Relaxed surfaces of Zn2Sn2Sb3As (C2)

Miller indices refer to the conventional cell with roughly a = 14.0 Å, b = 6.3 Å, c = 6.3 Å, beta = 116.4°. A slab's termination, or an adsorbate's site, needn't be the most stable one. Unless it was free, the lattice is the bulk crystal's, which may come from another functional.

A (110) slab (3 As, 9 Sb, 6 Sn and 6 Zn atoms), relaxed in r2SCAN+rVV10 with the first 11 atoms held:
24
Lattice="6.1798 0 0 -3.0807 6.9161 0 0 0 30.1843" pbc="T T F"
Sb -0.178 0.673 11.416
Zn 1.467 5.482 11.998
Sb 3.099 3.505 12.663
Sn 1.485 1.365 13.573
Sb 0.196 6.205 14.174
Sn -1.467 4.066 14.919
As 0.009 2.001 15.68
Zn 4.731 0.093 16.208
Sb 2.922 4.836 16.939
Zn 1.467 2.728 17.521
Sb 3.099 0.752 18.186
Sb 2.668 6.579 7.481
Sb 3.74 1.706 8.331
Sn 1.999 4.195 8.834
Sn 1.701 -0.001 9.391
As -0.146 4.737 10.242
Zn 4.635 2.754 10.606
Sn -1.559 5.507 19.062
Sb 0.201 3.406 19.759
Sn 4.616 1.315 20.497
As 3.042 6.092 21.153
Zn 2.072 3.827 21.526
Zn 1.603 0.455 22.231
Sb 3.378 2.079 22.948

A (11-2) slab (4 As, 12 Sb, 8 Sn and 8 Zn atoms), relaxed in r2SCAN+rVV10 with the first 13 atoms held:
32
Lattice="7.5712 0 0 -0.0267 11.5587 0 0 0 24.8749" pbc="T T F"
Sn 1.899 1.361 10.417
Sb 3.116 6.13 10.605
Zn 0.646 5.293 11.066
Sb 1.828 10.329 11.502
Zn 6.897 9.548 11.551
As 0.717 3.053 12.079
Sn 5.802 2.177 12.34
Sb 7.039 7.117 12.535
Sn 4.414 6.309 13.114
Sb 5.631 11.078 13.303
Zn 3.161 10.241 13.763
Zn 1.867 2.937 14.249
Sb 4.37 3.718 14.2
Sb 1.699 9.639 7.23
Sb 0.899 0.794 7.765
Sn 7.212 8.031 8.312
Sb 7.345 5.297 8.425
Zn 6.153 0.379 8.83
Zn 5.038 4.837 9.43
As 5.581 9.665 9.434
Sn 3.108 8.798 9.605
Sb 4.569 2.24 9.786
As 3.079 7.966 14.667
Sn 0.624 6.945 15.15
Sb 2.067 0.479 15.284
Sn 6.935 11.306 15.81
Zn 6.219 3.307 16.093
Zn 4.871 8.182 16.161
Sb 0.981 4.399 16.283
Sb 7.125 8.749 17.122
As 5.809 1.377 17.517
Sn 3.182 1.665 17.63

A (110) slab (3 As, 9 Sb, 6 Sn and 6 Zn atoms), relaxed in r2SCAN+rVV10 with the first 12 atoms held:
24
Lattice="6.1798 0 0 -3.0807 6.9161 0 0 0 30.1172" pbc="T T F"
As 0.009 2.001 11.403
Zn 4.731 0.093 11.931
Sb 2.922 4.836 12.663
Zn 1.467 2.728 13.245
Sb 3.099 0.752 13.91
Sn -1.595 5.528 14.82
Sb 0.196 3.452 15.421
Sn 4.713 1.313 16.166
As 3.108 6.164 16.926
Zn 1.651 4.256 17.454
Sb 2.922 2.083 18.186
Zn -1.614 6.891 18.768
Sb 5.541 1.412 7.133
Zn 2.011 5.916 8.103
Sb 3.317 3.34 8.271
Sn 1.344 1.437 9.189
Sb 0.108 6.212 9.883
Sn -1.479 4.019 10.65
Sb 0.121 4.999 19.476
Sn 4.621 2.888 20.288
Sb -0.018 0.562 20.867
Zn 1.756 1.959 22.006
Sn 1.352 5.482 22.096
As 3.33 3.606 22.475

A (021) slab (4 As, 12 Sb, 8 Sn and 8 Zn atoms), relaxed in r2SCAN+rVV10 with the first 12 atoms held:
32
Lattice="7.5788 0 0 0.0121 11.5581 0 0 0 24.9407" pbc="T T F"
Sb 0.542 3.058 10.559
Zn 5.602 3.745 10.848
As 6.882 10.377 11.431
Zn 4.544 11.112 11.632
Sb 5.743 6.064 12.064
Sn 3.111 6.984 12.411
Sb 4.466 2.044 12.53
Sn 1.853 3.004 13.043
Sb 3.081 9.662 13.254
Zn 0.563 10.349 13.543
As 1.83 5.423 14.126
Zn 7.071 6.158 14.327
Sb 6.74 11.337 7.228
Sb 6.015 8.562 7.587
Sn 4.59 1.349 8.233
As 4.682 3.876 8.499
Zn 3.676 8.597 8.696
Zn 2.514 4.293 9.396
Sb 3.037 11.001 9.412
Sn 0.422 0.375 9.718
Sb 2 6.909 9.801
Sn 6.907 8.008 10.253
Sb 0.505 1.152 14.67
Sn 5.5 2.214 15.198
Sb 7.031 8.692 15.208
Sn 4.375 9.495 15.759
Zn 3.532 5.789 15.902
Zn 2.467 0.857 16.22
Sb 5.882 4.775 16.285
As 4.612 0.359 16.939
Sn 0.299 7.562 17.648
Sb 3.146 7.755 17.624

A (001) slab (3 As, 9 Sb, 6 Sn and 6 Zn atoms), relaxed in r2SCAN+rVV10 with the first 11 atoms held:
24
Lattice="6.1712 0 0 3.0856 6.9139 0 0 0 30.0722" pbc="T T F"
Sb 4.708 5.607 11.451
Zn 6.169 0.708 11.867
Sb 1.475 2.754 12.672
Zn 6.169 4.799 13.478
Sb 7.793 6.814 13.894
Sn 3.244 2.122 14.79
As 4.845 4.13 15.439
Sn 3.244 6.139 16.088
Sb 1.622 1.447 16.983
Zn 6.169 3.462 17.4
Sb 7.646 5.507 18.205
Sb 4.209 6.211 7.048
Sb 2.068 4.447 8.008
Zn 6.16 1.185 8.307
Sn 6.23 6.208 9.167
As 4.579 1.406 10.032
Sn 3.1 3.556 10.505
Zn 3.188 0.727 19.001
Sb 4.878 2.65 19.54
Sn 3.235 4.793 20.309
As 1.618 0.064 20.787
Zn 6.296 5.721 21.975
Sn 6.136 1.863 22.064
Sb 1.874 4.047 22.678

A (001) slab (3 As, 9 Sb, 6 Sn and 6 Zn atoms), relaxed in r2SCAN+rVV10 with the first 11 atoms held:
24
Lattice="6.1712 0 0 3.0856 6.9139 0 0 0 30.0722" pbc="T T F"
Sb 4.708 5.607 11.451
Zn 6.169 0.708 11.867
Sb 1.475 2.754 12.672
Zn 6.169 4.799 13.478
Sb 7.793 6.814 13.894
Sn 3.244 2.122 14.79
As 4.845 4.13 15.439
Sn 3.244 6.139 16.088
Sb 1.622 1.447 16.983
Zn 6.169 3.462 17.4
Sb 7.646 5.507 18.205
Sb 4.155 6.34 7.185
Sb 1.912 4.278 8.154
Zn 6.541 1.683 8.299
Sn 6.24 6.239 9.169
As 4.74 1.41 9.925
Sn 3.185 3.456 10.541
Zn 3.174 0.725 18.991
Sb 4.873 2.647 19.544
Sn 3.227 4.794 20.311
As 1.62 0.063 20.797
Zn 6.289 5.721 21.997
Sn 6.149 1.873 22.053
Sb 1.875 4.051 22.691

A (100) slab (6 As, 18 Sb, 12 Sn and 12 Zn atoms), relaxed in r2SCAN+rVV10:
48
Lattice="6.1712 0 0 0 12.3596 0 0 0 32.8572" pbc="T T F"
Sb 1.968 11.787 7.048
Sb 3.937 9.653 7.081
Sn 6.016 10.768 8.689
Sn 0.648 5.611 8.938
Zn 2.771 0.938 8.985
Zn 3.383 8.041 9.045
Sb 1.512 3.069 9.996
As 4.489 6.167 10.189
As 4.553 12.321 10.292
Sb 1.442 9.165 10.394
Zn 3.027 4.662 11.547
Sn 6.032 1.557 11.749
Zn 3.072 10.891 11.669
Sn 5.872 7.612 11.936
Sb 4.474 3.303 13.3
Sb 1.464 5.924 13.32
Sb 1.454 12.193 13.295
Sb 4.432 9.474 13.422
Sn 2.913 1.597 14.915
Zn 6.124 4.517 14.941
Zn 6.161 10.738 14.932
Sn 2.852 7.755 14.959
As 1.266 3.051 16.414
Sb 4.67 6.161 16.429
As 1.266 9.272 16.443
Sb 4.686 12.341 16.429
Zn 6.161 1.585 17.926
Sn 2.852 4.568 17.898
Zn 6.124 7.805 17.916
Sn 2.913 10.725 17.942
Sb 4.432 2.849 19.435
Sb 1.464 6.399 19.537
Sb 1.454 0.13 19.562
Sb 4.474 9.019 19.557
Sn 5.872 4.711 20.921
Sn 6.032 10.765 21.108
Zn 3.072 1.432 21.188
Zn 3.027 7.66 21.31
Sb 1.442 3.158 22.464
As 4.553 0.001 22.565
As 4.489 6.155 22.669
Sb 1.512 9.254 22.862
Zn 3.383 4.282 23.812
Sn 0.648 6.711 23.919
Zn 2.771 11.384 23.872
Sn 6.016 1.554 24.168
Sb 1.968 0.536 25.81
Sb 3.937 2.669 25.776

A (22-1) slab (4 As, 12 Sb, 8 Sn and 8 Zn atoms), relaxed in r2SCAN+rVV10 with the first 12 atoms held:
32
Lattice="7.5712 0 0 -0.0272 11.5729 0 0 0 24.7333" pbc="T T F"
Zn 0.646 1.125 10.353
Sb 3.116 2.046 10.609
Zn 1.84 8.788 10.981
Sb 4.342 9.381 11.492
Sn 3.26 4.619 11.78
As 5.747 5.428 12.205
Sn 4.414 0.42 12.528
Sb 7.039 1.402 12.679
Zn 5.676 7.737 13.047
Sb 0.574 8.658 13.303
Zn 6.897 3.828 13.675
Sb 1.828 4.42 14.186
Sb 4.538 11.218 7.229
Sb 5.916 6.967 7.734
Sn 2.442 9.478 7.845
Zn 3.401 6.948 8.227
Sb 7.251 2.743 8.473
Zn 4.962 1.688 8.808
Sn 5.846 9.485 9.05
As 0.69 10.419 9.533
Sn 6.776 5.164 9.761
Sb 1.796 6.292 10.09
Sn 0.729 11.18 14.562
As 3.323 0.527 14.952
Sn 1.727 7.043 15.211
Zn 3.696 2.976 15.328
Sb 4.297 8.069 15.328
Zn 4.907 10.535 15.945
Sb 6.05 3.526 16.264
Sn 5.938 6.26 16.543
Sb 7.25 10.417 17.116
As 0.351 7.779 17.385

A (51-2) slab (5 As, 15 Sb, 10 Sn and 10 Zn atoms), relaxed in r2SCAN+rVV10 with the first 15 atoms held:
40
Lattice="7.5788 0 0 2.4979 13.5751 0 0 0 25.5142" pbc="T T F"
Sn 4.468 5.659 10.776
Sb 1.986 1.021 11.242
Sn 0.674 3.493 11.491
As 8.261 12.7 11.729
Zn 4.504 1.224 11.959
Sb 4.348 10.575 12.114
Zn 3.02 12.81 12.483
Sb 8.152 8.249 12.77
Sn 6.98 10.808 13.07
Sb 4.498 6.169 13.536
Sn 3.186 8.642 13.785
As 8.276 4.273 14.023
Zn 7.016 6.372 14.253
Sb 4.363 2.148 14.408
Zn 3.035 4.383 14.778
As 3.179 1.721 6.888
Sb 9.339 13.284 7.444
Zn 5.228 1.642 8.207
Zn 2.491 3.484 8.193
Sb 5.486 11.177 8.243
Sn 1.839 0.161 8.543
As 5.251 7.202 8.879
Sn 8.05 11.634 9.351
Zn 7.521 7.301 9.453
Sb 1.8 5.357 9.771
Zn 4.459 9.283 9.825
Sb 9.234 9.114 10.01
Sb 5.65 3.064 10.428
Sb 3.277 13.445 15.056
Sn 7.044 2.382 15.386
Sb 6.916 11.49 15.844
Zn 9.51 11.441 16.032
As 3.06 9.303 16.34
Sn 3.212 0.492 16.496
Zn 5.447 9.437 16.485
Sb 6.955 7.328 16.716
Sb 2.73 4.953 17.342
Sn 5.814 4.803 17.459
Sb 8.133 3.21 18.038
Sn 1.854 7.656 18.165

A (221) slab (5 As, 15 Sb, 10 Sn and 10 Zn atoms), relaxed in r2SCAN+rVV10 with the first 14 atoms held:
40
Lattice="7.5712 0 0 2.514 13.5839 0 0 0 25.3486" pbc="T T F"
As 9.395 11.683 10.917
Zn 1.895 2.519 10.966
Sb 3.229 0.285 11.323
Sn 5.699 4.674 11.73
Sb 6.997 2.162 11.852
Sn 1.796 6.681 12.311
Sb 3.074 4.195 12.601
Zn 5.73 8.667 12.837
As 6.881 6.526 13.212
Zn 9.466 10.945 13.261
Sb 3.228 8.711 13.618
Sn 5.699 13.1 14.026
Sb 6.996 10.588 14.148
Sn 6.853 1.524 14.606
Sn 4.048 3.406 7.268
Sn 0.454 1.253 7.404
Sb 5.099 12.868 7.412
Sb 4.996 0.859 8.222
As 1.72 3.243 8.641
Zn 8.132 5.336 8.785
Sn 8.263 10.159 8.933
Sb 5.546 5.257 8.954
Zn 4.343 7.52 9.349
Sb 1.764 7.502 9.577
Sn 4.315 11.831 10.027
Sb 5.785 9.439 10.291
Zn 5.774 0.209 10.676
Sb 3.072 12.593 14.951
Zn 2.765 3.465 15.286
As 4.315 1.428 15.412
Zn 7.047 5.652 15.521
Sb 4.416 5.406 15.804
Sn 3.038 7.835 16.302
Sb 7.999 3.331 16.363
Sn 6.795 9.835 16.876
Zn 7.422 13.461 17.107
Zn 2.805 11.269 17.242
Sb 8.025 7.329 17.327
As 4.35 9.508 17.865
Sb 8.161 11.618 18.623

A (221) slab (5 As, 15 Sb, 10 Sn and 10 Zn atoms), relaxed in r2SCAN+rVV10 with the first 14 atoms held:
40
Lattice="7.5712 0 0 2.514 13.5839 0 0 0 25.3486" pbc="T T F"
As 9.395 11.683 10.917
Zn 1.895 2.519 10.966
Sb 3.229 0.285 11.323
Sn 5.699 4.674 11.73
Sb 6.997 2.162 11.852
Sn 1.796 6.681 12.311
Sb 3.074 4.195 12.601
Zn 5.73 8.667 12.837
As 6.881 6.526 13.212
Zn 9.466 10.945 13.261
Sb 3.228 8.711 13.618
Sn 5.699 13.1 14.026
Sb 6.996 10.588 14.148
Sn 6.853 1.524 14.606
Sn 4.04 3.363 7.215
Sb 4.998 12.798 7.414
Sb 5.025 0.71 7.945
Sn 0.43 1.104 7.95
As 1.762 3.309 8.651
Zn 8.084 5.346 8.81
Sb 5.512 5.205 8.948
Sn 8.276 10.149 8.945
Zn 4.352 7.491 9.346
Sb 1.771 7.489 9.575
Sn 4.325 11.798 10.051
Sb 5.804 9.407 10.294
Zn 5.757 0.249 10.489
Sb 3.071 12.591 14.966
Zn 2.756 3.382 15.324
As 4.327 1.391 15.453
Zn 7.009 5.594 15.487
Sb 4.378 5.359 15.759
Sn 3.011 7.796 16.277
Sb 7.989 3.307 16.4
Sn 6.761 9.782 16.856
Zn 7.414 13.401 17.134
Zn 2.779 11.231 17.232
Sb 7.994 7.27 17.303
As 4.318 9.452 17.859
Sb 8.135 11.533 18.632

A (210) slab (5 As, 15 Sb, 10 Sn and 10 Zn atoms), relaxed in r2SCAN+rVV10 with the first 8 atoms held:
40
Lattice="6.1798 0 0 0.0185 17.4809 0 0 0 23.2284" pbc="T T F"
Sb 0.019 12.083 11.516
Zn 4.566 14.168 11.51
Zn 4.731 1.164 11.616
Sn 4.713 5.34 11.649
Sb 0.196 7.605 11.618
Sb 6.021 16.351 11.624
As 0.009 3.141 11.718
Sn 4.584 9.765 11.704
Sb 0.189 3.28 6.936
Sb 0.242 11.923 7.014
Sb 0.162 16.319 6.994
As 0.214 7.446 7.054
Zn 5.139 1.122 7.648
Zn 5.152 5.455 7.71
Sn 5.175 9.522 7.801
Sn 4.913 14.085 7.881
Sb 3.077 5.533 9.327
Zn 1.363 7.57 9.251
Sb 3.259 1.089 9.447
Sn 1.427 3.24 9.424
Sb 2.908 9.743 9.415
Zn 1.578 12.015 9.38
Sn 1.621 16.304 9.433
As 2.993 14.031 9.604
Sb 2.992 1.18 13.627
Zn 1.397 3.293 13.758
Sb 2.9 5.469 13.831
Sb 3.323 14.082 13.817
Zn 1.565 7.784 13.891
As 3.095 9.726 13.899
Sn 1.549 11.886 13.931
Sn 1.554 16.248 13.856
Zn 5.002 9.883 15.428
Sn 5.036 0.968 15.47
Sn 5.108 5.515 15.522
Zn 5.28 14.194 15.561
As 0.204 16.319 16.126
Sb 0.318 3.194 16.249
Sb 0.237 7.801 16.222
Sb 0.162 11.947 16.339

A (100) slab (6 As, 18 Sb, 12 Sn and 12 Zn atoms), relaxed in r2SCAN+rVV10:
48
Lattice="6.1741 0 0 0 12.3356 0 0 0 32.8413" pbc="T T F"
Sb 1.968 11.762 7.033
Sb 3.937 9.629 7.066
Sn 6.018 10.743 8.674
Sn 0.644 5.602 8.92
Zn 2.772 0.936 8.972
Zn 3.383 8.02 9.032
Sb 1.512 3.063 9.985
As 4.49 6.149 10.177
As 4.555 12.295 10.278
Sb 1.441 9.141 10.38
Zn 3.03 4.647 11.538
Sn 6.035 1.551 11.737
Zn 3.074 10.865 11.655
Sn 5.875 7.591 11.925
Sb 4.477 3.293 13.292
Sb 1.465 5.906 13.31
Sb 1.455 12.163 13.283
Sb 4.434 9.452 13.411
Sn 2.915 1.589 14.906
Zn 6.128 4.503 14.934
Sn 2.854 7.735 14.949
Zn 6.164 10.712 14.921
As 1.268 3.039 16.407
Sb 4.672 6.144 16.421
As 1.268 9.25 16.434
Sb 4.689 12.312 16.421
Zn 6.164 1.577 17.92
Sn 2.854 4.554 17.892
Zn 6.128 7.786 17.908
Sn 2.915 10.7 17.935
Sb 4.434 2.837 19.43
Sb 1.465 6.383 19.531
Sb 4.477 8.996 19.55
Sb 1.455 0.126 19.558
Sn 5.875 4.698 20.916
Sn 6.035 10.737 21.104
Zn 3.074 1.424 21.187
Zn 3.03 7.641 21.303
Sb 1.441 3.148 22.462
As 4.555 12.329 22.563
As 4.49 6.139 22.665
Sb 1.512 9.225 22.857
Zn 3.383 4.269 23.809
Sn 0.644 6.687 23.922
Zn 2.772 11.353 23.869
Sn 6.018 1.545 24.167
Sb 1.968 0.527 25.808
Sb 3.937 2.66 25.775

A (001) slab (3 As, 9 Sb, 6 Sn and 6 Zn atoms), relaxed in r2SCAN+rVV10 with the first 11 atoms held:
24
Lattice="6.1741 0 0 3.087 6.9052 0 0 0 30.047" pbc="T T F"
Sb 4.711 5.596 11.445
Zn 6.173 0.704 11.86
Sb 1.478 2.744 12.664
Zn 6.173 4.785 13.468
Sb 7.798 6.797 13.882
Sn 3.244 2.109 14.778
As 4.844 4.116 15.426
Sn 3.244 6.124 16.074
Sb 1.624 1.435 16.969
Zn 6.173 3.448 17.383
Sb 7.652 5.488 18.187
Sb 4.149 6.317 7.179
Sb 1.915 4.263 8.145
Zn 6.544 1.675 8.29
Sn 6.24 6.221 9.161
As 4.741 1.401 9.915
Sn 3.189 3.447 10.533
Zn 3.178 0.713 18.974
Sb 4.878 2.634 19.529
Sn 3.231 4.779 20.296
As 1.624 0.055 20.781
Sn 6.153 1.861 22.039
Zn 6.296 5.707 21.982
Sb 1.88 4.038 22.677

A (20-1) slab (3 As, 9 Sb, 6 Sn and 6 Zn atoms), relaxed in r2SCAN+rVV10 with the first 11 atoms held:
24
Lattice="6.1741 0 0 3.087 6.9156 0 0 0 30.2573" pbc="T T F"
Sb 4.711 5.45 12.087
Zn 6.173 3.346 12.655
As 4.844 1.38 13.299
Zn 3.086 6.33 13.943
Sb 7.798 4.226 14.512
Sn 3.244 2.071 15.293
Sb 1.478 0 16.057
Sn 6.331 4.845 16.821
Sb 4.711 2.69 17.602
Zn 6.173 0.585 18.171
As 7.931 5.535 18.815
As 4.433 4.037 7.482
Zn 6.053 5.607 7.972
Zn 5.872 2.538 8.685
Sb 4.811 0.11 8.947
Sn 3.293 4.799 9.757
Sb 1.499 2.756 10.531
Sn 3.274 0.668 11.302
Zn 3.02 3.541 19.434
Sb 1.584 1.464 20.131
Sn 6.375 6.177 20.865
Sb 4.374 4.263 21.559
Sn 6.404 1.966 22.651
Sb 8.533 6.027 22.821
